Relaxed structures: MgNi on amorphous SiO2

The learned potential PET-MAD made the oxide and the electrode by melting and quenching. DFT then relaxed the atoms toward forces of 0.1 eV/Å.

A periodic stack of oxide and electrode (Mg36Ni35O68Si34), relaxed in r2SCAN:
173
Lattice="10.5 0 0 0 10.5 0 0 0 25.6857" pbc="T T T"
Si 5.45 1.424 -0.003
O 6.512 8.029 0.143
O 9.005 9.14 0.139
Si 2.233 7.77 0.166
Si 5.085 8.858 0.253
O 4.004 2.005 0.393
O 1.757 6.245 0.494
O 8.389 3.488 0.659
Si 7.926 8.273 0.949
Si 2.895 2.952 1.08
O 6.512 1.651 1.199
O 1.888 8.821 1.352
O 8.724 6.954 1.537
Si 7.834 2.398 1.776
O 4.796 9.152 1.819
O 1.793 2.102 1.903
O 3.622 3.971 2.123
O 8.948 1.268 2.155
O 7.45 9.067 2.274
Si 5.963 9.217 2.901
Si 1.673 9.338 2.886
O 0.085 9.768 2.952
Si 9.042 6.579 3.073
O 7.412 3.078 3.204
O 2.432 0.18 3.45
Si 9.65 0.529 3.434
Si 1.776 1.692 3.474
O 10.266 5.526 3.528
O 5.976 0.123 3.667
Si 3.638 4.027 3.747
O 7.7 6.044 3.814
O 2.307 8.111 3.77
O 5.692 7.988 3.904
O 0.256 1.58 4.045
O 3.295 5.561 4.2
O 9.655 7.697 4.157
O 2.593 2.866 4.263
O 5.085 3.627 4.321
O 8.507 0.134 4.549
Si 6.598 3.16 4.617
Si 2.817 6.983 4.821
Si 10.418 6.445 4.93
Si 6.925 0.244 4.984
Si 7.699 5.782 5.433
O 6.648 1.761 5.471
Si 5.669 8.017 5.515
O 7.256 4.252 5.623
O 1.378 6.632 5.586
O 4.048 7.601 5.794
O 6.343 9.49 5.924
O 9.269 5.938 6.026
O 6.643 6.84 6.091
Mg 2.678 4.033 8.108
Mg 2.384 9.662 8.221
Mg 9.893 2.068 8.414
Mg 10.237 5.323 8.402
Mg 3.942 6.708 8.358
Mg 4.834 1.544 8.637
Ni 2.07 1.738 8.865
Mg 5.948 4.186 9.476
Mg 8.382 10.201 9.68
Ni 0.649 0.181 9.806
Ni 1.925 5.819 9.801
Ni 8.739 3.92 9.908
Ni 7.27 2.044 9.988
Ni 0.843 3.54 9.95
Mg 5.437 9.304 10.102
Ni 3.273 0.281 10.204
Mg 0.556 8.043 10.179
Ni 3.173 8.111 10.189
Ni 3.503 3.083 10.331
Ni 4.089 5.676 10.712
Ni 9.549 1.944 10.94
Mg 7.266 6.363 11.057
Mg 10.393 5.446 11.459
Mg 5.06 1.336 11.726
Mg 1.653 1.747 11.66
Ni 2.208 4.367 11.862
Ni 7.29 9.001 11.945
Mg 9.926 10.164 11.908
Ni 7.527 0.773 11.991
Ni 5.138 3.9 11.968
Ni 2.238 6.81 11.997
Mg 7.819 3.392 12.228
Ni 9.126 7.657 12.165
Mg 2.502 9.498 12.199
Mg 4.964 7.737 12.523
Ni 3.857 5.48 13.135
Mg 0.161 3.191 13.656
Mg 0.6 7.99 13.697
Mg 3.462 3.074 13.817
Ni 0.4 0.562 13.935
Ni 8.638 1.367 13.946
Ni 6.214 2.362 13.865
Mg 6.222 5.125 13.942
Ni 7.324 7.641 13.926
Ni 8.939 9.356 13.912
Ni 1.628 5.475 14.048
Mg 9.155 5.827 14.024
Ni 3.05 7.407 14.187
Mg 6.397 10.158 14.281
Ni 8.213 3.587 14.865
Mg 3.141 9.669 15.029
Ni 5.256 7.854 15.172
Ni 1.977 1.475 15.308
Ni 9.247 7.775 15.681
Mg 4.099 5.741 15.846
Ni 0.421 9.644 15.757
Ni 7.231 1.675 15.857
Ni 7.207 6.249 15.931
Ni 8.585 10.311 15.965
Mg 4.621 1.597 16.078
Mg 9.975 1.828 16.275
Mg 1.799 3.83 16.315
Mg 1.38 7.218 16.288
Ni 7.146 8.589 16.386
Mg 6.558 3.913 16.809
Mg 9.423 5.291 16.79
Ni 4.785 9.158 17.113
Mg 2.134 0.094 17.402
Mg 6.76 0.202 17.842
Mg 9.627 8.941 17.825
Mg 6.108 7.182 18.16
O 3.008 0.386 19.158
Si 4.312 9.697 19.183
O 7.756 1.05 19.777
O 9.844 9.713 19.77
O 5.513 0.253 19.852
O 4.515 5.008 19.977
O 2.96 2.841 20.088
O 5.975 7.17 20.076
O 5.605 2.792 20.446
Si 2.745 1.302 20.466
Si 6.344 1.404 20.631
Si 8.474 10.313 20.559
Si 4.23 3.622 20.725
O 3.802 9.044 20.688
O 1.229 0.966 20.891
Si 5.284 6.085 20.954
O 7.49 9.14 21.025
Si 0.245 10.238 21.104
O 3.758 0.93 21.688
O 9.408 0.394 21.766
O 6.34 5.182 21.937
O 0.82 8.981 21.926
O 4.055 6.477 22.022
O 6.965 1.381 22.149
Si 4.011 9.842 22.083
O 3.837 3.875 22.287
Si 6.909 8.772 22.521
O 5.502 9.59 22.674
Si 3.731 5.291 23.1
O 6.56 7.328 23.086
O 2.887 9.671 23.262
O 8.223 9.106 23.4
Si 6.44 5.764 23.47
Si 1.339 9.242 23.462
Si 7.446 1.905 23.617
O 8.458 3.174 23.651
O 2.246 5.416 23.746
O 0.172 10.219 24.083
O 4.992 5.387 24.164
O 6.05 2.204 24.395
Si 9.091 9.972 24.432
O 8.267 0.847 24.537
O 7.655 5.385 24.495
O 1.364 8.031 24.504
Si 8.734 4.212 24.892
O 10.275 4.801 24.899
Si 1.393 5.059 25.097
O 5.281 10.342 25.313
O 3.817 7.973 25.459
O 2.062 3.7 25.626

A periodic stack of oxide and electrode (Mg36Ni35O68Si34), relaxed in r2SCAN:
173
Lattice="10.5 0 0 0 10.5 0 0 0 26.8183" pbc="T T T"
O 4.239 0.162 -0.003
O 1.89 5.993 0.143
O 3.293 3.763 0.567
O 5.934 8.783 0.8
Si 7.341 8.02 0.973
O 0.188 7.781 1.213
Si 4.877 9.911 1.262
O 8.483 9.081 1.372
Si 1.108 6.48 1.491
O 2.261 1.58 1.867
O 3.639 9.099 1.924
Si 3.087 2.997 2.007
O 0.205 5.215 1.984
O 0.144 10.369 1.998
O 7.207 6.861 2.127
Si 9.922 8.923 2.093
O 5.629 0.518 2.154
O 2.143 6.989 2.64
Si 0.902 1.13 2.679
O 0.033 2.528 2.734
O 4.485 2.74 2.742
O 4.696 6.832 2.881
O 2.21 3.946 2.982
Si 3.447 7.872 2.963
Si 0.59 4.037 3.05
Si 6.191 7.208 3.344
Si 5.343 1.522 3.394
O 9.717 8.381 3.615
O 6.354 8.847 3.645
O 6.671 2.188 4.017
O 1.283 0.578 4.155
O 3.41 8.578 4.414
O 4.466 0.655 4.466
O 0.143 4.543 4.494
O 6.464 6.885 4.936
O 8.025 4.4 4.984
Si 9.571 8.238 5.234
Si 7.469 2.846 5.297
Si 6.596 8.525 5.254
Si 3.997 9.832 5.281
O 8.896 2.025 5.47
Si 9.462 4.975 5.509
O 9.578 6.632 5.649
Si 1.17 0.09 5.701
O 8.108 8.829 5.74
O 0.228 9.229 5.848
O 5.363 9.25 6.046
O 2.705 10.235 6.197
O 0.619 1.353 6.559
O 6.643 2.71 6.636
Si 9.712 2.221 6.898
O 9.81 4.095 6.898
Mg 7.003 1.758 8.238
Mg 2.208 4.173 8.947
Mg 9.778 4.776 8.948
Mg 9.877 1.356 9.478
Mg 2.202 8.599 9.688
Mg 5.058 3.085 10.169
Mg 4.696 0.125 10.255
Mg 2.171 1.539 10.334
Mg 6.2 8.075 10.319
Ni 1.219 5.903 10.396
Mg 9.651 7.839 10.499
Mg 3.841 6.106 10.6
Ni 0.434 3.378 10.751
Mg 7.725 0.077 11.198
Ni 0.668 10.133 11.162
Mg 8.149 2.967 11.408
Ni 2.804 3.925 11.388
Ni 4.03 8.461 11.579
Mg 7.581 5.777 11.69
Ni 9.927 1.32 12.117
Ni 3.97 1.9 12.19
Ni 2.718 10.326 12.227
Ni 5.154 4.248 12.293
Mg 1.448 7.868 12.251
Ni 7.495 8.23 12.545
Mg 0.295 5.016 12.605
Ni 9.52 9.411 12.622
Ni 6.146 2.052 12.817
Mg 1.617 2.378 13.027
Ni 2.845 5.706 13.008
Mg 5.219 6.73 13.12
Ni 9.521 7.091 13.068
Mg 5.312 10.179 13.052
Mg 8.202 0.649 14.059
Mg 6.999 3.893 14.23
Ni 7.613 6.406 14.239
Mg 0.795 10.387 14.249
Mg 3.297 8.59 14.337
Ni 3.381 0.86 14.403
Mg 3.969 3.53 14.381
Ni 1.023 6.747 14.402
Mg 9.762 3.009 14.486
Ni 1.405 4.429 14.932
Mg 6.644 8.687 14.941
Ni 5.92 1.435 15.156
Ni 9.665 5.528 15.183
Ni 3.103 6.146 15.286
Mg 9.507 8.205 15.293
Ni 1.738 2.237 15.638
Mg 5.544 5.84 15.853
Ni 4.751 10.05 16.027
Ni 10.047 1.166 16.186
Ni 7.921 2.205 16.224
Ni 1.525 8.224 16.157
Ni 3.991 1.875 16.448
Ni 7.917 4.582 16.481
Ni 7.667 6.972 16.555
Ni 8.063 10.255 16.554
Ni 5.824 3.346 16.66
Ni 1.142 5.959 16.698
Mg 2.293 0.036 16.917
Mg 3.161 4.27 17.095
Ni 10.372 9.636 17.087
Mg 3.751 7.733 17.247
Mg 10.386 3.588 17.293
Ni 6.167 8.583 17.341
Ni 9.478 6.107 17.601
Mg 6.077 0.829 17.857
Mg 6.68 5.671 18.444
Mg 8.456 8.537 18.398
Mg 0.801 7.683 18.535
O 0.629 3.049 19.34
O 3.002 1.985 20.07
O 5.521 0.875 20.341
Si 1.411 1.938 20.357
O 0.904 0.399 20.499
O 6.655 5.491 20.51
Si 0.239 4.004 20.689
O 0.643 8.089 20.69
Si 4.41 2.043 20.833
O 9.124 4.03 20.806
O 5.039 3.512 20.954
O 0.82 5.466 21.16
Si 8.108 5.172 21.313
O 8.953 6.533 21.493
Si 0.789 9.593 21.451
O 1.006 2.893 21.635
Si 0.06 6.822 21.619
Si 5.784 4.696 21.744
Si 5.444 0.202 21.881
O 4.751 9.246 22.033
O 4.326 1.352 22.322
O 9.916 9.621 22.337
O 2.122 9.475 22.352
O 7.218 4.493 22.537
O 4.721 5.395 22.704
O 6.797 0.321 22.754
Si 3.493 9.004 23.07
O 0.241 7.345 23.165
O 3.421 7.455 23.518
Si 9.764 8.595 23.624
O 8.316 7.912 23.847
O 0.465 1.579 23.951
Si 4.417 6.284 24.043
Si 6.9 0.421 24.394
O 3.772 9.879 24.379
O 5.833 6.956 24.487
O 8.375 0.986 24.801
O 5.607 1.273 24.896
Si 7.089 7.888 24.919
O 10.166 9.569 24.868
Si 9.98 0.706 24.971
O 6.66 9.445 25.011
O 2.907 1.684 25.186
Si 1.369 2.172 25.228
O 3.706 5.36 25.181
Si 4.137 0.649 25.307
O 1.509 3.78 25.468
Si 2.616 4.725 26.248
O 0.298 1.375 26.256
O 7.645 7.36 26.34

A periodic stack of oxide and electrode (Mg36Ni35O68Si34), relaxed in r2SCAN:
173
Lattice="10.5 0 0 0 10.5 0 0 0 26.9143" pbc="T T T"
Si 2.588 5.426 0.242
O 0.299 2.224 0.293
Si 1.198 9.66 0.306
Si 10.423 6.77 0.622
O 0.61 8.22 0.666
O 1.057 5.614 0.767
O 6.082 8.48 1.145
O 3.442 4.56 1.337
Si 3.494 2.924 1.44
O 1.108 0.114 1.61
Si 0.758 1.697 1.769
O 9.292 6.779 1.764
O 4.721 2.262 2.24
O 2.114 2.475 2.168
O 6.626 0.363 2.369
Si 6.42 9.236 2.528
O 10.071 1.93 2.848
O 7.824 8.583 3.114
Si 5.831 1.548 3.176
Si 8.934 7.373 3.223
O 5.01 9.05 3.352
O 6.704 2.79 3.758
O 10.399 7.619 3.971
O 8.243 6.181 4.059
O 2.757 0.158 4.432
Si 9.952 2.459 4.385
O 9.923 4.089 4.36
O 5.253 0.766 4.493
Si 4.257 9.965 4.489
O 0.769 1.898 5.103
O 4.416 4.958 5.085
Si 9.003 5.213 5.104
O 8.594 2.019 5.225
O 3.354 2.531 5.2
O 1.909 5.866 5.196
Si 7.243 2.975 5.293
Si 0.688 7 5.289
Si 2.254 1.35 5.462
O 4.121 8.969 5.737
O 7.796 4.412 5.816
Si 4.4 3.513 5.899
O 9.982 6.143 6.029
O 1.439 8.227 6.011
Si 3.26 5.604 6.071
O 5.86 2.859 6.202
Si 2.916 8.482 6.783
O 2.152 1.024 7.029
O 3.494 6.88 7.031
O 3.509 4.266 7.133
Mg 0.746 1.968 8.296
Mg 2.776 10.376 8.537
Mg 3.696 4.222 9.289
Mg 3.309 7.31 9.312
Mg 6.741 1.935 9.513
Mg 0.231 5.266 9.462
Mg 7.361 4.829 9.75
Ni 9.471 2.98 9.969
Ni 1.481 3.219 10.405
Ni 1.341 0.824 10.498
Mg 8.998 0.376 10.696
Mg 3.809 1.649 10.691
Ni 2.253 5.643 10.85
Mg 5.714 8.017 10.831
Mg 1.098 8.805 10.793
Ni 3.538 9.687 10.784
Mg 8.924 7.39 11.048
Ni 5.867 0.117 11.114
Ni 5.566 3.46 11.248
Ni 4.623 5.661 11.353
Ni 9.379 4.867 11.539
Ni 7.841 2.955 11.673
Ni 3.224 3.757 11.905
Ni 3.268 7.647 11.863
Mg 0.027 2.182 12.241
Ni 0.649 6.798 12.184
Ni 0.981 4.467 12.507
Mg 7.025 5.479 12.453
Mg 2.283 0.292 12.903
Mg 7.314 9.324 12.886
Ni 4.624 9.432 12.883
Ni 8.296 1.353 13.25
Ni 2.886 5.736 13.19
Mg 5.607 1.355 13.337
Ni 8.957 6.626 13.542
Mg 4.908 4.203 13.791
Mg 9.105 3.99 13.895
Mg 10.155 8.897 13.881
Mg 5.222 7.031 14.165
Mg 2.626 8.176 14.207
Mg 2.164 3.229 14.438
Mg 0.699 5.976 14.57
Ni 5.695 9.419 14.924
Ni 3.787 0.322 14.952
Ni 7.637 8.016 15.046
Ni 7.82 0.007 15.106
Ni 7.315 5.555 15.086
Mg 10.201 1.229 15.163
Ni 1.582 10.081 15.415
Mg 6.974 2.858 15.542
Ni 3.053 5.896 15.537
Ni 4.403 2.503 15.676
Ni 9.375 6.858 15.994
Ni 5.117 4.829 16.236
Ni 5.78 0.719 16.399
Ni 1.265 7.873 16.394
Ni 9.55 9.215 16.352
Ni 2.368 1.564 16.471
Mg 3.877 9.105 16.819
Ni 2.94 3.939 16.857
Mg 9.036 4.625 16.934
Ni 1.062 5.476 16.999
Ni 7.026 9.28 16.988
Mg 6.563 6.824 17.162
Mg 8.299 0.878 17.453
Mg 0.921 10.284 17.775
Mg 0.902 3.046 18.046
Mg 3.349 6.219 17.97
Mg 5.069 2.89 18.084
Mg 10.213 7.377 18.309
Mg 5.702 10.484 18.892
O 5.902 2.063 19.668
Si 9.332 1.215 19.791
O 10.27 2.684 19.967
O 10.456 0.023 20.348
O 0.228 7.76 20.501
O 0.812 5.015 20.795
O 8.178 1.403 20.997
Si 6.559 1.603 21.037
O 5.817 0.073 21.154
Si 0.028 3.632 21.245
Si 10.498 9.235 21.319
Si 0.788 6.498 21.458
O 2.25 6.932 22.007
O 9.042 9.134 21.997
O 9.202 4.149 22.066
O 0.885 2.745 22.31
O 3.941 8.938 22.287
O 6.178 2.414 22.402
O 1.252 9.287 22.371
Si 5.281 9.807 22.509
O 10.237 6.462 22.694
Si 2.523 8.338 22.799
O 6.53 8.863 22.96
Si 9.546 5.133 23.328
Si 8.095 9.195 23.29
O 4.912 0.479 23.58
Si 5.516 1.985 23.816
O 8.136 0.171 23.945
Si 0.705 2.872 23.916
O 0.197 4.39 24.208
O 8.27 5.568 24.207
O 4.462 3.089 24.331
O 2.56 8.08 24.402
O 8.676 8.161 24.364
O 10.097 1.914 24.572
O 2.05 2.402 24.642
O 6.537 1.861 25.063
Si 8.393 6.838 25.224
Si 7.506 0.621 25.378
Si 3.258 3.13 25.405
O 4.85 8.35 25.621
O 2.757 4.626 25.751
Si 3.283 8.18 25.859
O 6.848 9.818 26.014
O 0.341 10.353 26.034
Si 10.116 1.3 26.061
O 9.68 6.54 26.132
O 7.069 7.1 26.093
O 8.574 1.121 26.464
Si 6.214 8.426 26.464
O 2.706 9.456 26.675
O 3.587 2.383 26.81
O 3.133 6.899 26.828

A periodic stack of oxide and electrode (Mg36Ni35O68Si34), relaxed in r2SCAN:
173
Lattice="10.5 0 0 0 10.5 0 0 0 26.1485" pbc="T T T"
Si 1.714 2.14 0.011
O 3.829 8.643 0.085
Si 7.711 3.986 0.154
O 6.417 4.938 0.259
O 0.328 2.673 0.678
Si 4.921 5.325 0.723
O 9.029 4.663 0.801
O 7.46 2.629 1
O 8.529 8.819 0.971
O 2.884 2.151 1.095
O 1.063 5.116 1.324
Si 10.369 4.028 1.429
O 4.886 6.738 1.531
Si 3.803 7.944 1.566
O 4.379 4.21 1.747
O 2.329 7.36 1.896
O 5.265 1.74 2.057
Si 3.968 2.709 2.138
Si 1.133 6.391 2.321
O 10.206 7.165 2.27
Si 9.417 8.571 2.287
Si 6.769 2.218 2.392
O 0.055 9.69 2.534
O 4.123 8.995 2.749
O 10.142 3.781 3.033
O 7.674 1.074 3.112
O 1.423 1.153 3.477
O 6.651 3.469 3.456
O 8.376 8.716 3.539
O 3.409 2.768 3.654
O 1.283 5.723 3.81
O 7.74 6.206 3.779
Si 0.521 10.398 3.904
Si 0.389 4.452 4.314
Si 7.404 7.719 4.323
Si 4.622 9.192 4.279
O 5.091 0.225 4.481
Si 2.24 2.088 4.532
O 5.897 8.178 4.458
Si 8.303 1.045 4.617
O 9.748 0.442 4.714
O 1.182 9.448 5.045
O 1.279 3.323 5.066
Si 6.908 3.331 5.058
O 8.341 2.566 5.178
O 9.758 5.098 5.333
Si 8.266 5.717 5.264
O 3.576 8.973 5.476
O 7.338 0.247 5.644
O 2.724 1.08 5.696
O 5.765 2.426 5.737
Si 5.787 0.79 5.832
O 7.125 4.731 5.833
O 8.026 7.28 5.858
Si 2.424 9.963 6.238
Mg 0.093 8.852 6.86
O 5.405 0.327 7.296
Mg 8.032 7.88 7.904
Mg 0.253 5.223 8.061
Ni 1.643 10.061 8.283
Mg 7.15 0.446 8.444
Mg 3.933 0.654 8.562
Mg 10.241 1.723 8.588
Mg 2.465 7.695 8.752
Ni 9.434 9.778 8.903
Ni 10.248 7.439 9.077
Mg 5.485 3.424 9.686
Mg 8.161 5.509 9.753
Mg 2.197 3.469 9.923
Ni 1.74 1.015 10.127
Ni 8.023 2.532 10.1
Ni 10.167 3.979 10.15
Ni 1.474 5.826 10.224
Mg 5.643 7.387 10.219
Ni 8.344 8.241 10.429
Ni 5.954 0.919 10.592
Ni 3.867 5.519 10.626
Ni 8.194 0.119 10.794
Ni 3.843 1.76 10.834
Mg 0.606 9.3 10.761
Mg 3.524 9.851 11.188
Ni 2.844 7.51 11.259
Mg 10.034 1.725 11.47
Ni 6.272 5.036 11.462
Mg 10.21 6.488 11.794
Ni 8.604 4.209 11.928
Mg 6.681 2.527 12.303
Ni 2.056 1.657 12.44
Mg 3.901 3.73 12.39
Ni 9.174 9.086 12.495
Mg 6.389 9.68 12.535
Ni 2.238 5.773 12.64
Mg 7.581 6.937 12.729
Mg 0.712 3.816 12.852
Mg 4.668 6.436 12.904
Ni 8.388 0.691 13.165
Mg 4.274 1.082 13.449
Mg 1.565 8.255 13.377
Ni 4.047 8.872 13.514
Ni 7.001 4.703 13.763
Mg 0.253 0.447 13.938
Ni 8.637 2.919 13.962
Ni 9.304 5.204 14.022
Ni 9.684 7.564 14.176
Ni 0.9 5.978 14.542
Ni 6.658 1.42 14.589
Ni 5.277 3.407 14.616
Ni 5.881 7.827 14.647
Ni 2.221 1.926 14.97
Mg 2.892 4.346 14.971
Mg 8.06 9.42 15.016
Ni 5.36 10.009 15.146
Ni 5.431 5.648 15.246
Mg 3.39 7.161 15.506
Ni 8.821 1.286 15.65
Mg 0.041 3.3 15.707
Mg 7.904 6.445 15.707
Mg 2.897 10.112 15.685
Ni 4.631 1.671 15.96
Mg 0.349 8.517 16.219
Ni 0.565 0.724 16.362
Mg 7.292 3.224 16.445
Ni 6.783 0.516 16.717
Mg 6.018 8.58 17.115
Mg 4.796 4.302 17.198
Mg 2.508 1.873 17.604
Mg 9.046 0.099 17.845
O 6.578 4.133 18.147
Si 3.658 3.836 19.462
O 2.525 2.394 19.611
Si 6.592 3.999 19.746
O 7.789 2.928 20.119
O 10.459 3.323 20.287
O 5.092 3.564 20.292
O 2.47 4.618 20.396
O 6.927 5.41 20.549
Si 1.559 3.284 20.631
O 9.524 0.927 20.77
Si 9.146 2.526 20.872
O 8.959 7.035 20.893
O 0.417 9.12 20.932
Si 7.717 6.27 21.649
Si 9.969 7.997 21.697
Si 10.156 10.339 21.787
O 1.622 2.806 22.182
O 8.884 2.758 22.446
O 6.868 7.43 22.44
O 9.113 9.23 22.427
O 8.327 5.316 22.801
O 0.27 7.095 22.776
O 0.467 0.487 23.042
O 2.583 4.914 23.308
Si 1.536 3.702 23.52
Si 8.945 3.993 23.476
O 5.135 9.22 23.724
O 0.015 4.204 23.808
Si 6.477 8.233 23.787
O 3.393 7.309 23.906
Si 0.521 7.442 24.346
O 1.258 8.883 24.409
Si 2.856 5.924 24.519
Si 0.638 10.36 24.546
O 7.553 9.088 24.6
O 8.062 3.627 24.772
Si 4.406 8.197 24.781
O 2.079 3.023 24.869
O 5.771 7.261 24.92
O 1.397 6.335 25.111
O 9.611 7.575 25.12
O 9.706 10.261 25.281
Si 8.827 8.936 25.533
O 1.583 0.661 25.552
O 3.85 5.37 25.653

A periodic stack of oxide and electrode (Mg36Ni35O68Si34), relaxed in r2SCAN:
173
Lattice="10.5 0 0 0 10.5 0 0 0 26.3691" pbc="T T T"
Si 0.66 0.106 0.131
O 5.752 4.207 0.357
Si 0.726 5.739 0.433
O 1.327 1.489 0.738
Si 0.409 2.841 0.861
O 4.605 7.588 0.861
O 7.498 9.203 0.904
O 0.997 4.308 1.163
O 0.887 9.423 1.212
O 0.345 6.858 1.551
Si 5.692 4.836 1.815
O 6.946 5.94 1.948
O 9.848 2.625 2.084
O 4.185 5.389 2.088
Si 4.005 7.012 2.232
Si 1.037 8.162 2.226
Si 7.589 9.716 2.416
O 6.474 0.439 2.514
O 2.554 7.668 2.494
O 9.063 10.319 2.767
O 6.306 3.996 3.115
Si 7.422 5.218 3.362
Si 9.727 3.303 3.547
O 8.953 4.717 3.458
O 4.906 7.38 3.49
O 7.315 8.539 3.514
O 0.364 8.674 3.634
Si 5.723 0.71 3.899
Si 10.138 10.099 3.971
O 0.832 0.738 4.144
O 4.353 1.54 4.194
O 0.705 3.368 4.266
Si 6.233 7.614 4.36
O 5.316 9.745 4.454
O 8.903 2.351 4.556
O 7.068 6.216 4.573
O 6.77 1.261 5.002
Si 1.07 2.035 5.124
O 9.282 10.33 5.365
Si 3.887 1.399 5.778
Si 9.057 1.385 5.853
O 2.49 2.163 5.853
O 5.659 7.893 5.909
Si 5.141 9.421 6.057
O 3.752 10.315 6.279
O 0.05 1.852 6.437
Si 6.495 1.247 6.622
O 5.067 2.047 6.74
O 6.23 10.189 7.006
O 8.001 1.667 7.068
Mg 0.697 1.865 8.591
Mg 3.744 0.748 9.608
Mg 8.478 6.916 9.614
Mg 1.319 8.737 9.68
Mg 3.931 6.623 9.978
Mg 4.879 3.57 10.065
Mg 6.19 8.808 10.115
Ni 2.348 2.819 10.311
Mg 0.587 5.057 10.39
Mg 8.284 3.76 10.552
Mg 9.409 0.071 10.71
Ni 1.48 0.615 10.729
Ni 0.049 2.527 10.925
Ni 10.284 7.347 11.159
Mg 6.53 0.976 11.333
Ni 2.11 7.146 11.518
Mg 6.354 6.14 11.678
Mg 3.471 9.225 11.707
Ni 8.205 8.467 11.816
Mg 2.869 4.74 12.072
Ni 8.535 2.192 12.462
Mg 2.914 1.782 12.621
Mg 0.455 9.072 12.725
Ni 0.175 1.143 12.849
Ni 10.175 3.852 12.795
Ni 4.301 6.923 12.866
Ni 0.867 5.934 13.024
Mg 8.941 6.243 13.031
Ni 8.469 10.486 13.139
Mg 6.155 9.038 13.402
Ni 2.354 7.835 13.781
Mg 6.507 1.706 14.112
Ni 1.63 3.477 14.09
Mg 4.898 4.47 14.072
Ni 6.567 6.675 14.172
Ni 8.484 8.397 14.341
Mg 3.599 10.083 14.528
Mg 7.768 4.283 14.717
Ni 10.256 10.032 14.825
Ni 1.538 1.14 14.851
Mg 9.652 2.179 14.905
Ni 0.104 7.33 14.904
Ni 10.374 4.944 14.957
Mg 2.376 5.727 15.092
Ni 3.715 2.316 15.188
Ni 4.336 7.544 15.22
Ni 8.083 10.498 15.515
Ni 8.559 6.416 15.848
Ni 5.711 5.732 16.106
Mg 1.641 8.843 16.174
Ni 5.959 3.136 16.253
Mg 6.662 8.167 16.431
Mg 5.672 0.533 16.459
Ni 3.948 4.359 16.538
Ni 9.362 8.575 16.64
Ni 2.771 0.624 16.717
Mg 1.606 3.19 16.733
Ni 9.562 4.035 16.87
Ni 4.088 9.149 16.993
Ni 8.14 2.043 17.102
Mg 10.412 0.459 17.262
Mg 0.219 6.296 17.48
Ni 4.131 2.24 17.566
Mg 7.41 4.897 17.657
Mg 3.528 6.76 17.685
Ni 7.867 10.255 17.774
Ni 5.806 9.497 18.505
Si 9.464 2.905 18.701
Mg 6.354 1.505 18.935
Mg 4.776 4.19 18.867
O 1.782 6.5 18.862
Mg 8.281 8.253 19.045
Mg 3.516 0.202 19.069
O 0.437 2.191 19.347
O 6.57 4.667 19.447
O 8.798 3.373 20.2
Si 1.802 6.507 20.456
Si 7.61 4.393 20.627
O 1.963 0.26 20.683
Si 0.891 1.604 20.782
O 2.724 5.222 21.012
O 8.254 5.846 20.992
O 2.334 8.008 20.957
O 9.08 8.279 21.006
O 0.358 6.295 21.187
O 10.027 0.815 21.278
O 1.627 2.789 21.711
Si 9.393 6.748 21.668
Si 1.903 9.395 21.666
Si 9.513 9.802 21.674
O 6.798 3.781 21.892
Si 2.703 4.004 22.124
O 4.182 3.288 22.277
O 0.41 9.251 22.319
O 8.144 10.058 22.481
Si 5.718 3.009 22.797
O 6.212 1.431 22.908
O 2.826 9.728 22.952
O 9.242 6.558 23.266
Si 7.509 0.638 23.497
O 2.373 4.837 23.534
O 8.712 1.679 23.891
O 1.891 7.543 24.033
O 5.828 3.59 24.291
Si 2.374 9.086 24.374
Si 2.613 6.136 24.494
O 4.19 6.481 24.717
Si 8.857 6.382 24.832
O 7.237 10.312 24.874
O 7.644 5.314 25.093
O 1.298 10.054 25.113
O 6.144 8.051 25.236
O 8.639 7.919 25.327
O 3.667 9.007 25.327
Si 9.02 1.929 25.457
Si 6.794 3.981 25.509
Si 4.641 7.752 25.635
O 10.082 5.766 25.68
Si 7.416 8.915 25.691
O 10.223 2.966 25.758
O 7.696 2.706 26.005
O 2.119 5.963 26.03
O 9.594 0.542 26.174
